Relaxed structures from a DFT study of one CH4 molecule in hydrogenated amorphous silicon carbonitride (SiCN:H) with 39% H (modelled as Si36N22C28H54)

They can include metastable forms, forms that only their symmetry keeps from distorting, and reference structures, such as a clean host or a free molecule. Many lattices were held, and may come from another functional. Learned potentials proposed many of the starting structures, and made any amorphous part.

A cell of the film with one added CH4 (29 C, 58 H, 22 N and 36 Si atoms), relaxed in r2SCAN+rVV10:
145
Lattice="11.2505 -0.0813 -0.3651 -0.0861 11.3931 0.3412 -0.3669 0.3356 11.7494" pbc="T T T"
Si 7.084 0.34 -0.116
H 9.382 2.787 -0.065
C 9.638 3.855 -0.058
Si 11.014 8.001 0.088
H 3.607 0.771 0.187
H 6.055 1.343 0.267
H 0.211 5.847 0.266
Si 4.045 6.287 0.303
Si 2.572 8.648 0.318
Si 5.475 8.952 0.336
H 9.3 9.555 0.406
N 9.516 8.597 0.654
N 1.038 9.238 0.829
Si 8.202 7.463 0.893
H 9.797 4.162 0.976
N 2.664 7.072 1
N 0.035 6.445 1.073
N 3.967 9.386 1.132
H 6.082 5.174 1.191
C 6.658 8.295 1.608
C 5.221 5.666 1.66
H 8.895 11.099 1.666
C 7.815 11.239 1.801
H 9.718 6.177 2.001
H 7.802 0.699 2.14
H 8.274 2.772 2.1
Si 1.402 6.664 2.109
H 6.497 2.845 2.25
H 4.674 4.886 2.208
N 8.785 6.523 2.245
Si 0.976 9.519 2.522
C 7.445 3.161 2.691
H 7.498 4.251 2.706
Si 7.154 9.744 2.726
Si 5.787 7.052 2.811
H 9.376 9.3 2.762
H -0.016 10.585 2.754
Si 3.995 9.28 2.908
N 0.595 7.928 3.081
H 2.046 1.095 3.243
N 2.199 5.649 3.226
H 4.182 2.947 3.357
H -0.083 4.62 3.363
N 2.455 9.899 3.355
H 5.347 11.319 3.354
H 9.696 1.012 3.525
H 9.514 4.239 3.493
C 5.493 10.242 3.534
H 1.844 4.779 3.619
N 4.27 7.633 3.562
C 8.688 9.173 3.617
H 7.523 2.779 3.712
C 10.556 4.172 3.822
Si 8.644 7.309 3.818
H 10.778 3.113 3.967
N 6.963 6.925 4.112
C 1.9 0.875 4.306
H 5.313 2.003 4.352
C 4.463 2.695 4.388
Si 3.118 6.578 4.402
C 9.393 0.59 4.488
H 8.333 0.828 4.644
H 0.894 1.227 4.561
H 6.085 4.886 4.559
H 5.526 10.107 4.625
Si 0.376 7.955 4.793
Si 9.583 10.134 4.912
Si 1.854 10.467 4.897
H 6.58 6.883 5.052
C 10.082 6.941 5.081
H 9.955 1.104 5.279
Si 3.02 1.951 5.276
Si 5.012 4.234 5.312
C 0.145 9.785 5.292
Si 10.592 5.165 5.396
N 1.964 7.461 5.363
N 1.945 3.259 5.527
N 3.691 5.382 5.543
H 1.022 2.919 5.787
H 8.329 4.527 6.047
C 9.32 4.445 6.518
Si 2.365 4.611 6.47
H 7.968 9.235 6.531
C 9.049 9.452 6.579
C 2.491 9.973 6.58
H 6.463 2.925 6.734
H 9.521 3.377 6.699
N 0.809 5.26 6.707
H 5.084 10.703 6.689
N 3.59 1.337 6.835
Si 9.954 7.806 6.808
C 5.639 3.621 6.973
H 6.822 6.012 7.041
Si 2.178 8.073 6.958
Si 0.687 9.976 7.112
Si 3.783 10.985 7.372
H 8.975 0.543 7.536
H 0.733 5.958 7.452
H 4.32 7.441 7.606
Si 4.275 2.66 7.819
C 0.488 8.212 7.773
H 6.458 8.336 7.923
Si 6.404 4.969 8.037
C 3.083 4.12 8.116
N 9.085 6.995 8.115
Si 9.367 10.533 8.063
Si 9.301 5.249 8.193
C 3.378 7.408 8.175
H 6.464 11.134 8.406
H 2.202 3.773 8.683
C -0.011 10.662 8.708
H 10.594 4.948 8.881
N 6.107 8.547 8.858
H 6.104 1.734 8.981
Si 3.653 5.672 9.043
N 3.874 10.432 9.016
H 8.049 3.397 9.055
C 7.878 4.484 9.076
H 0.312 11.618 9.132
N 5.389 5.786 9.18
C 5.051 1.83 9.273
Si 3.566 8.733 9.524
Si 0.511 8.949 9.49
C 8.489 9.758 9.511
Si 6.676 10.103 9.451
Si 8.924 7.904 9.635
Si 5.99 7.221 9.99
H 5.033 2.529 10.12
N 10.592 8.114 10.149
Si 4.304 11.593 10.248
N 2.034 8.929 10.337
H 9.002 10.24 10.349
H 2.539 1.676 10.411
H 7.693 1.358 10.731
H 1.931 5.393 10.836
C 3.03 5.391 10.796
C 2.932 0.791 10.933
Si 7.832 5.052 10.856
C 7.701 6.964 10.858
H 3.348 4.358 11.002
C 4.577 7.924 10.96
C 5.785 10.69 11.036
H 10.208 4.296 11.138
H 2.019 11.483 11.38
H 6.617 4.519 11.529

A cell of the film (28 C, 54 H, 22 N and 36 Si atoms), relaxed in r2SCAN+rVV10:
140
Lattice="11.2505 -0.0813 -0.3651 -0.0861 11.3931 0.3412 -0.3669 0.3356 11.7494" pbc="T T T"
Si 7.017 0.378 -0.086
H 9.167 2.797 0.07
C 9.45 3.858 0.079
Si 10.944 8.023 0.122
H 3.534 0.799 0.221
H 6.001 1.399 0.289
H 0.136 5.868 0.295
Si 3.988 6.307 0.338
Si 2.503 8.665 0.351
Si 5.405 8.983 0.371
H 9.237 9.584 0.444
N 9.447 8.624 0.69
Si 8.13 7.495 0.93
N 0.97 9.256 0.863
N 2.597 7.087 1.03
H 9.536 4.176 1.119
N -0.038 6.465 1.104
N 3.895 9.41 1.164
H 6.013 5.164 1.278
C 6.589 8.334 1.645
C 5.154 5.69 1.713
H 8.822 11.15 1.709
C 7.742 11.292 1.843
H 9.637 6.201 2.043
Si 1.33 6.683 2.14
H 7.731 0.763 2.173
H 4.573 4.942 2.272
N 8.706 6.554 2.284
Si 0.905 9.54 2.554
H 9.305 9.336 2.795
Si 7.082 9.786 2.764
H -0.087 10.607 2.784
Si 5.72 7.087 2.851
Si 3.923 9.306 2.938
H 10.986 4.575 3.004
N 0.524 7.949 3.114
H 1.996 1.108 3.263
N 2.119 5.672 3.264
H 4.154 2.971 3.373
N 2.383 9.92 3.388
H 5.262 11.35 3.381
H 9.664 1.034 3.552
H 9.373 4.181 3.58
N 4.197 7.662 3.592
C 5.416 10.275 3.566
H 1.762 4.801 3.654
C 8.617 9.208 3.651
C 10.435 4.178 3.859
Si 8.57 7.343 3.855
H 10.73 3.135 3.995
N 6.888 6.973 4.157
C 1.851 0.9 4.328
H 5.29 2.034 4.375
C 4.43 2.717 4.405
Si 3.05 6.604 4.43
C 9.336 0.627 4.514
H 0.849 1.265 4.582
H 6.061 4.888 4.58
H 8.279 0.888 4.652
H 5.447 10.145 4.657
Si 0.307 7.979 4.827
Si 9.514 10.167 4.947
Si 1.786 10.493 4.929
H 6.505 6.933 5.096
C 10.01 6.966 5.116
H 9.897 1.139 5.307
Si 2.982 1.973 5.29
Si 4.97 4.26 5.335
C 0.076 9.812 5.324
Si 10.514 5.185 5.428
N 1.898 7.486 5.395
N 1.906 3.284 5.534
N 3.645 5.408 5.561
H 0.984 2.94 5.794
H 8.276 4.52 6.127
Si 2.313 4.636 6.484
C 9.274 4.465 6.585
H 7.899 9.264 6.564
C 8.98 9.48 6.613
C 2.423 10.001 6.613
N 0.75 5.275 6.714
H 5.019 10.715 6.725
H 6.405 2.95 6.769
H 9.499 3.403 6.772
Si 9.884 7.832 6.844
N 3.539 1.364 6.856
C 5.582 3.649 7.002
Si 2.11 8.101 6.99
H 6.778 6.031 7.068
Si 0.618 10.002 7.145
Si 3.719 11.01 7.403
H 0.674 5.97 7.463
H 8.909 0.571 7.569
H 4.252 7.474 7.636
Si 4.214 2.689 7.844
C 0.419 8.237 7.806
H 6.381 8.379 7.955
C 3.022 4.151 8.136
Si 6.349 4.998 8.067
Si 9.299 10.561 8.098
N 9.017 7.025 8.155
C 3.311 7.438 8.206
Si 9.243 5.281 8.254
H 6.396 11.172 8.446
H 2.139 3.805 8.701
C -0.079 10.686 8.742
H 0.331 0.25 8.824
N 6.037 8.586 8.892
H 6.034 1.768 9.025
H 10.531 4.993 8.961
H 7.986 3.426 9.105
C 7.813 4.513 9.125
Si 3.593 5.702 9.068
N 3.803 10.463 9.05
N 5.329 5.825 9.196
C 4.977 1.862 9.306
Si 0.442 8.973 9.523
C 8.42 9.789 9.548
Si 6.608 10.139 9.489
Si 3.497 8.761 9.558
Si 8.852 7.935 9.673
Si 5.922 7.256 10.019
H 4.949 2.563 10.152
N 10.522 8.142 10.183
Si 4.231 11.625 10.282
H 2.465 1.705 10.447
N 1.964 8.951 10.37
H 8.936 10.272 10.384
H 7.635 1.374 10.755
C 2.983 5.411 10.825
Si 7.722 5.081 10.902
H 1.885 5.4 10.871
C 7.627 6.996 10.895
C 2.86 0.82 10.968
H 3.314 4.38 11.026
C 4.511 7.952 10.994
C 5.713 10.725 11.073
H 10.064 4.268 11.35
H 1.948 11.509 11.415
H 6.468 4.58 11.527

A cell of the film with one added CH4 (29 C, 58 H, 22 N and 36 Si atoms), relaxed in r2SCAN+rVV10:
145
Lattice="11.2074 -0.1609 0 -0.1613 11.5685 -0.4409 -0.002 -0.445 11.0987" pbc="T T T"
C 0.99 8.004 -0.194
C 5.535 8.332 -0.248
Si 3.728 2.126 -0.013
H 0.098 8.572 0.111
N 3.332 3.811 0.225
N 8.11 6.804 0.211
N 6.537 10.943 0.247
C -0.055 4.913 0.309
C 5.62 2.371 0.357
Si 4.635 6.845 0.414
H 10.807 3.764 0.62
H 1.005 5.012 0.552
Si 7.428 5.248 0.564
H 6.27 0.285 0.743
N 5.68 5.449 0.709
H 1.507 7.632 0.684
H 10.066 10.606 0.705
H 10.567 5.534 0.796
N 9.058 10.546 0.821
Si 2.861 11.018 0.85
H 8.515 7.295 1.005
Si 5.796 9.632 1.011
Si 4.861 3.977 1.085
N 3.189 1.182 1.335
H 5.894 1.795 1.251
H 0.639 11.244 1.428
H 3 8.077 1.747
N 4.293 10.222 1.671
H 0.346 2.16 1.939
C 3.66 7.232 1.936
N 7.059 9.085 2.044
C 1.424 10.72 1.98
H 1.135 9.665 2.07
C 8.014 4.634 2.234
H 3.047 6.356 2.177
H 9.102 4.571 2.325
H 7.613 3.626 2.418
Si 8.563 9.859 2.369
H 0.38 4.706 2.583
H 6.894 8.239 2.585
H 10.453 10.977 2.619
H 9.519 8.757 2.682
C 4.251 3.612 2.784
H 4.265 7.487 2.804
Si 3.483 1.911 2.945
H 3.516 4.391 3.022
H 7.633 5.28 3.035
H 5.758 1.237 3.324
Si 4.48 10.715 3.342
Si 0.462 2.499 3.383
N 0.497 4.217 3.463
H 5.024 3.655 3.552
C 4.807 0.954 3.796
H 1.294 7.191 3.763
H 5.799 7.435 3.861
N 8.492 10.823 3.922
H 9.42 2.12 4.04
C 2.005 1.726 4.113
Si 1.77 -0.192 4.175
H 3.885 6.095 4.155
N 10.306 1.67 4.272
N 5.83 10.071 4.303
N 2.995 10.505 4.258
Si 10.237 -0.062 4.367
H 7.197 1.899 4.685
C 1.355 6.808 4.793
N 0.249 11.113 4.844
H 5.178 4.692 4.932
Si 0.568 5.101 4.941
H 9.434 5.716 4.972
Si 5.756 8.447 4.954
Si 7.139 11.067 5.024
Si 3.175 6.777 5.235
H 8.209 8.193 5.31
H 0.792 7.515 5.417
Si 5.027 1.271 5.612
C 6.886 1.352 5.585
C 10.066 5.136 5.656
H 9.605 4.151 5.786
C 4.057 8.367 5.781
Si 2.246 2.524 5.857
C 7.343 7.944 5.94
Si 3.43 10.163 5.89
N 1.575 4.139 5.971
H 7.336 4.551 6.033
H 7.287 6.85 6.033
C 4.06 2.642 6.441
Si 4.911 4.373 6.352
H 9.558 1.905 6.575
H 10.058 5.643 6.628
N 4.708 -0.098 6.718
C 3.704 5.796 6.848
H 0.211 2.151 6.895
C 6.742 4.147 6.864
C 7.32 10.647 6.917
Si 0.768 -0.141 6.993
C 1.164 1.659 7.136
Si 7.26 2.34 7.121
C 2.092 10.414 7.16
H 1.653 9.425 7.314
Si 2.094 5.003 7.389
Si 4.214 7.496 7.407
H 10.165 9.712 7.449
C 9.009 1.869 7.523
H 1.122 6.106 7.649
Si 7.212 8.855 7.569
H 7.01 4.743 7.744
C 10.36 10.776 7.651
Si 5.881 -0.176 8.013
N 5.695 8.119 8.041
Si 8.862 0.118 8.228
Si 4.482 2.276 8.272
H 9.543 2.477 8.264
C 6.178 1.592 8.459
H 0.726 8.795 8.726
H 10.803 10.787 8.663
Si 1.618 2.245 8.825
N 2.072 3.941 8.772
N 3.287 8.116 8.786
Si 2.99 11.023 8.767
N 4.686 3.858 8.948
C 4.801 10.583 8.981
H 6.968 6.228 9.166
H 9.144 8.573 9.242
C 3.171 1.314 9.346
H 5.605 4.092 9.31
C 8.069 8.805 9.333
H 7.943 4.075 9.371
Si 4.827 8.775 9.375
H 3.28 6.611 9.662
Si 1.855 8.628 9.667
H 0.502 2.035 9.791
Si 3.33 4.315 9.903
C 8.392 0.446 10.065
Si 6.997 1.86 10.134
Si 7.225 7.309 10.152
H 5.181 -0.365 10.293
C 7.897 3.538 10.328
H 11.032 4.407 10.328
H 0.628 6.692 10.343
N 2.402 10.181 10.28
N 3.442 5.905 10.384
H 9.299 0.914 10.489
H 8.952 3.313 10.54
Si 8.026 10.375 10.53

A cell of the film with one added CH4 (29 C, 58 H, 22 N and 36 Si atoms), relaxed in r2SCAN+rVV10:
145
Lattice="11.2074 -0.1609 0 -0.1613 11.5685 -0.4409 -0.002 -0.445 11.0987" pbc="T T T"
C 1.018 7.953 -0.162
C 5.515 8.338 -0.229
Si 3.698 2.122 -0.009
H 0.074 8.463 0.085
N 3.292 3.807 0.231
N 8.062 6.812 0.276
N 6.519 10.948 0.256
C 5.591 2.369 0.363
Si 4.624 6.842 0.427
Si 7.403 5.24 0.593
N 5.658 5.438 0.725
H 10.053 10.622 0.717
H 6.254 0.29 0.752
H 1.542 7.696 0.752
N 9.045 10.56 0.836
Si 2.847 11.002 0.859
Si 5.783 9.639 1.025
Si 4.827 3.972 1.089
H 8.467 7.294 1.073
N 3.175 1.167 1.339
H 5.856 1.795 1.261
H 0.624 11.209 1.44
N 4.281 10.219 1.688
H 3.018 8.083 1.8
H 0.354 2.111 1.905
C 3.672 7.228 1.96
C 1.415 10.695 1.992
N 7.05 9.101 2.059
H 1.135 9.638 2.086
C 8.031 4.608 2.236
H 3.06 6.354 2.209
H 9.127 4.571 2.279
H 7.664 3.586 2.413
Si 8.553 9.875 2.384
H 0.582 4.666 2.473
H 6.885 8.257 2.603
H 10.446 10.999 2.624
H 9.508 8.774 2.702
C 4.231 3.601 2.789
H 4.304 7.468 2.812
Si 3.48 1.895 2.949
H 3.493 4.372 3.039
H 7.67 5.231 3.063
H 5.76 1.227 3.338
Si 0.481 2.479 3.342
N 0.584 4.195 3.372
Si 4.475 10.71 3.357
H 5.014 3.644 3.547
H 1.388 7.19 3.694
Si 1.601 11.362 3.743
C 4.806 0.948 3.807
H 5.824 7.443 3.877
N 8.487 10.848 3.932
H 9.434 2.15 4.017
C 2.003 1.703 4.109
H 3.977 6.096 4.162
N 10.318 1.698 4.255
N 5.832 10.075 4.318
N 2.989 10.495 4.271
Si 10.233 -0.038 4.372
H 9.497 5.63 4.593
H 7.191 1.903 4.706
C 1.423 6.796 4.72
Si 0.618 5.099 4.844
H 5.215 4.646 4.928
N 0.236 11.118 4.851
Si 5.771 8.454 4.972
Si 7.136 11.074 5.041
Si 3.225 6.77 5.218
H 0.845 7.499 5.335
H 8.224 8.205 5.337
C 10.074 5.188 5.415
Si 5.018 1.266 5.624
C 6.876 1.356 5.605
H 9.608 4.232 5.68
Si 2.236 2.519 5.849
C 4.07 8.366 5.792
N 1.572 4.141 5.937
Si 3.425 10.156 5.902
H 7.305 6.853 6.042
C 7.356 7.948 5.961
H 7.356 4.574 6.103
Si 4.922 4.357 6.349
H 9.994 5.858 6.272
C 4.049 2.637 6.448
H 9.543 1.91 6.589
N 4.698 -0.101 6.731
C 3.732 5.784 6.831
H 0.196 2.153 6.881
C 6.738 4.144 6.903
C 7.312 10.646 6.936
Si 0.757 -0.139 7
C 1.149 1.666 7.134
Si 7.25 2.338 7.143
C 2.077 10.407 7.167
H 1.633 9.419 7.32
Si 2.108 5.009 7.352
Si 4.221 7.484 7.412
C 9 1.867 7.54
H 10.161 9.712 7.467
H 1.187 6.151 7.572
Si 7.211 8.851 7.592
C 10.353 10.778 7.666
H 6.958 4.719 7.808
Si 5.869 -0.179 8.028
N 5.695 8.113 8.058
Si 8.854 0.117 8.244
H 8.967 5.659 8.228
Si 4.463 2.269 8.283
H 9.534 2.473 8.281
H 10.48 6.585 8.381
C 6.162 1.59 8.476
H 10.512 4.809 8.482
C 9.936 5.704 8.728
H 0.716 8.755 8.74
H 10.8 10.791 8.677
Si 1.593 2.264 8.821
N 2.05 3.964 8.758
N 3.282 8.101 8.787
Si 2.966 11.014 8.777
N 4.661 3.847 8.966
C 4.779 10.58 8.99
H 6.931 6.219 9.224
H 5.576 4.083 9.335
H 9.133 8.568 9.277
C 3.138 1.311 9.351
H 7.936 4.055 9.399
Si 4.815 8.77 9.384
C 8.057 8.8 9.362
H 3.287 6.605 9.664
Si 1.849 8.595 9.679
H 0.473 2.082 9.791
H 9.78 5.77 9.803
Si 3.3 4.317 9.909
C 8.379 0.445 10.079
Si 6.982 1.856 10.154
Si 7.202 7.311 10.192
H 5.16 -0.372 10.305
N 2.385 10.157 10.289
C 7.891 3.531 10.36
N 3.439 5.903 10.392
H 0.754 6.571 10.434
H 9.284 0.913 10.508
Si 8.011 10.377 10.546
H 8.95 3.309 10.575

A cell of the film with one added CH4 (29 C, 58 H, 22 N and 36 Si atoms), relaxed in r2SCAN+rVV10:
145
Lattice="11.2074 -0.1609 0 -0.1613 11.5685 -0.4409 -0.002 -0.445 11.0987" pbc="T T T"
C 0.965 7.949 -0.254
C 5.508 8.34 -0.31
Si 3.697 2.135 -0.072
H 0.059 8.495 0.049
N 8.092 6.812 0.136
N 3.294 3.823 0.163
N 6.502 10.95 0.208
C 5.589 2.386 0.296
Si 4.624 6.846 0.346
Si 7.419 5.255 0.5
N 5.669 5.451 0.647
H 1.489 7.595 0.628
H 10.032 10.6 0.645
H 6.23 0.29 0.699
N 9.025 10.538 0.767
Si 2.835 11.011 0.8
H 8.525 7.294 0.919
Si 4.831 3.987 1.02
Si 5.764 9.631 0.959
H 5.863 1.811 1.19
N 3.175 1.176 1.274
H 0.607 11.229 1.381
N 4.26 10.213 1.623
H 2.968 8.049 1.682
H 0.392 2.071 1.806
C 3.649 7.22 1.867
C 1.397 10.711 1.931
N 7.025 9.08 1.99
H 1.117 9.652 2.017
H 3.063 6.326 2.104
H 9.15 4.612 2.194
C 8.055 4.661 2.153
Si 8.535 9.842 2.315
H 7.674 3.651 2.365
H 0.728 4.608 2.407
H 6.862 8.228 2.522
H 9.469 8.72 2.625
H 10.426 10.852 2.588
C 4.228 3.61 2.72
H 4.25 7.486 2.733
Si 3.475 1.901 2.883
H 3.495 4.386 2.974
H 7.705 5.314 2.963
Si 0.465 2.438 3.246
H 5.752 1.225 3.269
N 0.495 4.156 3.286
Si 4.457 10.715 3.289
H 1.488 6.937 3.447
H 5.008 3.652 3.482
C 4.798 0.952 3.738
Si 1.588 11.369 3.686
H 9.408 2.046 3.821
H 5.745 7.463 3.776
N 8.467 10.805 3.873
C 1.994 1.702 4.042
N 10.291 1.627 4.114
H 4.02 6.105 4.103
N 2.974 10.508 4.209
Si 10.218 -0.1 4.302
N 5.803 10.074 4.253
C 1.425 6.706 4.52
H 7.185 1.894 4.634
Si 0.592 5.04 4.767
N 0.225 11.12 4.808
H 5.179 4.647 4.873
H 9.381 5.511 4.857
Si 5.693 8.45 4.888
H 0.853 7.521 4.96
Si 7.119 11.062 4.975
Si 3.199 6.746 5.129
H 8.085 8.125 5.214
C 6.871 1.347 5.533
H 9.72 3.886 5.461
C 10.073 4.924 5.471
H 10.134 7.442 5.468
Si 5.015 1.262 5.557
C 4 8.365 5.714
Si 2.239 2.513 5.779
Si 3.401 10.164 5.84
N 1.59 4.129 5.854
C 7.237 7.922 5.875
H 7.33 4.555 5.998
H 7.152 6.832 5.994
H 9.844 9.056 6.116
Si 4.899 4.358 6.295
C 10.261 8.078 6.339
C 4.045 2.628 6.384
H 9.527 1.885 6.518
H 10.015 5.285 6.502
H 0.11 8.337 6.581
N 4.695 -0.108 6.667
H 0.196 2.164 6.812
C 6.726 4.146 6.82
C 3.692 5.79 6.764
C 7.317 10.645 6.868
Si 0.749 -0.121 6.958
C 1.15 1.679 7.065
Si 7.239 2.341 7.067
C 2.07 10.426 7.115
H 9.747 7.624 7.187
Si 2.073 5.006 7.28
Si 4.175 7.497 7.337
H 1.633 9.439 7.28
C 8.984 1.874 7.47
H 1.089 6.11 7.494
Si 7.172 8.851 7.502
H 6.983 4.732 7.709
C 10.407 10.947 7.753
Si 5.864 -0.179 7.965
N 5.65 8.129 7.977
H 10.361 9.879 7.972
Si 8.841 0.138 8.201
Si 4.456 2.267 8.214
H 9.529 2.491 8.195
C 6.155 1.592 8.406
N 2.041 3.972 8.69
N 3.248 8.114 8.722
H 0.69 8.804 8.696
Si 2.959 11.026 8.721
Si 1.589 2.277 8.755
N 4.654 3.852 8.885
C 4.771 10.588 8.931
H 11.02 -0.179 9.103
H 6.928 6.237 9.102
H 5.571 4.091 9.249
H 9.103 8.585 9.194
C 3.132 1.322 9.291
H 7.96 4.065 9.316
Si 4.788 8.776 9.314
C 8.027 8.812 9.275
H 3.271 6.617 9.593
Si 1.823 8.612 9.621
H 0.471 2.105 9.728
Si 3.296 4.325 9.833
C 8.346 0.456 10.03
Si 6.971 1.867 10.084
Si 7.194 7.316 10.09
H 5.156 -0.368 10.248
N 2.377 10.165 10.234
C 7.897 3.536 10.276
N 3.437 5.911 10.313
H 0.629 6.622 10.283
H 9.252 0.918 10.464
H 8.95 3.302 10.509
Si 7.985 10.379 10.482

A cell of the film with one added CH4 (29 C, 58 H, 22 N and 36 Si atoms), relaxed in r2SCAN+rVV10:
145
Lattice="11.2074 -0.1609 0 -0.1613 11.5685 -0.4409 -0.002 -0.445 11.0987" pbc="T T T"
C 1.003 7.991 -0.154
C 5.555 8.364 -0.21
Si 3.723 2.157 0.016
H 0.106 8.554 0.146
N 6.495 10.983 0.201
N 3.318 3.84 0.275
N 8.114 6.82 0.252
C 5.619 2.412 0.369
Si 4.653 6.877 0.451
Si 7.428 5.251 0.553
N 5.689 5.474 0.743
H 1.534 7.651 0.729
H 10.023 10.978 0.732
H 6.292 0.338 0.818
N 9.03 10.79 0.831
Si 2.868 11.037 0.881
Si 5.818 9.681 1.031
Si 4.861 4.006 1.116
H 8.486 7.305 1.063
H 5.896 1.835 1.261
N 3.189 1.204 1.363
H 0.615 11.11 1.448
N 4.313 10.252 1.706
H 3.031 8.112 1.8
H 0.284 2.262 2.004
C 3.683 7.259 1.977
N 7.128 9.193 2.048
C 1.446 10.693 2.02
H 7.628 3.378 2.098
C 8.019 4.406 2.118
H 9.111 4.328 2.168
H 3.063 6.386 2.21
H 1.252 9.621 2.157
H 10.173 6.891 2.382
Si 8.598 10.042 2.356
H 9.679 9.079 2.598
H 10.491 11.276 2.626
H 0.512 4.818 2.677
H 6.962 8.394 2.657
C 4.266 3.634 2.816
H 4.294 7.498 2.845
Si 3.479 1.941 2.971
H 7.654 4.882 3.034
H 3.546 4.422 3.069
H 8.591 7.063 3.194
C 9.644 6.812 3.336
H 5.751 1.277 3.351
Si 0.448 2.588 3.448
Si 4.485 10.748 3.374
H 5.048 3.659 3.576
N 0.463 4.307 3.552
H 9.702 5.793 3.701
C 4.803 0.987 3.826
H 1.273 7.235 3.875
H 5.835 7.486 3.885
N 8.51 10.939 3.941
H 10.085 7.507 4.048
C 1.997 1.767 4.133
Si 1.762 -0.159 4.196
H 9.438 2.288 4.232
H 3.859 6.122 4.191
N 5.85 10.11 4.324
N 2.994 10.542 4.288
Si 10.247 0.077 4.421
N 10.322 1.813 4.413
H 7.188 1.942 4.705
C 1.354 6.851 4.902
N 0.241 11.167 4.87
H 5.171 4.72 4.951
Si 5.774 8.491 4.988
Si 7.149 11.123 5.047
Si 0.572 5.14 5.063
Si 3.184 6.807 5.29
H 8.22 8.263 5.351
H 9.391 4.443 5.483
H 0.821 7.566 5.542
Si 5.027 1.305 5.641
C 6.881 1.4 5.609
C 4.073 8.402 5.814
Si 2.262 2.552 5.891
Si 3.428 10.196 5.919
N 1.641 4.173 6.011
C 10.145 5.055 5.992
C 7.359 7.993 5.977
H 7.326 4.597 6.058
H 9.738 6.067 6.089
H 7.318 6.897 6.054
Si 4.913 4.405 6.372
C 4.066 2.672 6.474
H 9.558 1.988 6.597
N 4.707 -0.067 6.739
H 0.216 2.189 6.913
C 6.737 4.189 6.891
C 3.735 5.832 6.894
C 7.324 10.691 6.939
Si 0.768 -0.102 7.022
H 10.259 4.645 7.001
Si 7.255 2.385 7.144
C 1.166 1.699 7.17
C 2.086 10.443 7.188
H 1.645 9.454 7.343
Si 2.129 5.035 7.437
Si 4.238 7.533 7.445
C 9.007 1.92 7.541
H 10.158 9.756 7.47
Si 7.224 8.9 7.606
H 1.152 6.139 7.671
C 10.357 10.819 7.675
H 6.997 4.793 7.766
Si 5.877 -0.141 8.034
N 5.712 8.163 8.081
Si 8.863 0.171 8.236
Si 4.474 2.307 8.304
H 9.53 2.518 8.296
C 6.169 1.627 8.473
H 10.794 10.827 8.69
N 2.064 3.984 8.826
N 3.301 8.143 8.82
H 0.733 8.798 8.759
Si 2.98 11.049 8.798
Si 1.608 2.286 8.863
N 4.675 3.878 9
C 4.789 10.62 8.999
H 7.001 6.279 9.187
H 5.598 4.126 9.34
H 7.939 4.109 9.323
H 9.16 8.639 9.283
C 3.157 1.344 9.378
Si 4.837 8.815 9.412
C 8.083 8.857 9.377
H 3.308 6.638 9.691
Si 1.862 8.632 9.703
H 0.486 2.088 9.827
Si 3.323 4.347 9.957
C 8.383 0.511 10.058
Si 6.994 1.906 10.134
Si 7.245 7.346 10.19
H 5.176 -0.327 10.308
C 7.898 3.587 10.286
N 2.402 10.193 10.314
N 3.46 5.94 10.422
H 0.655 6.657 10.402
H 9.288 0.968 10.497
H 8.957 3.369 10.508
Si 8.007 10.46 10.526
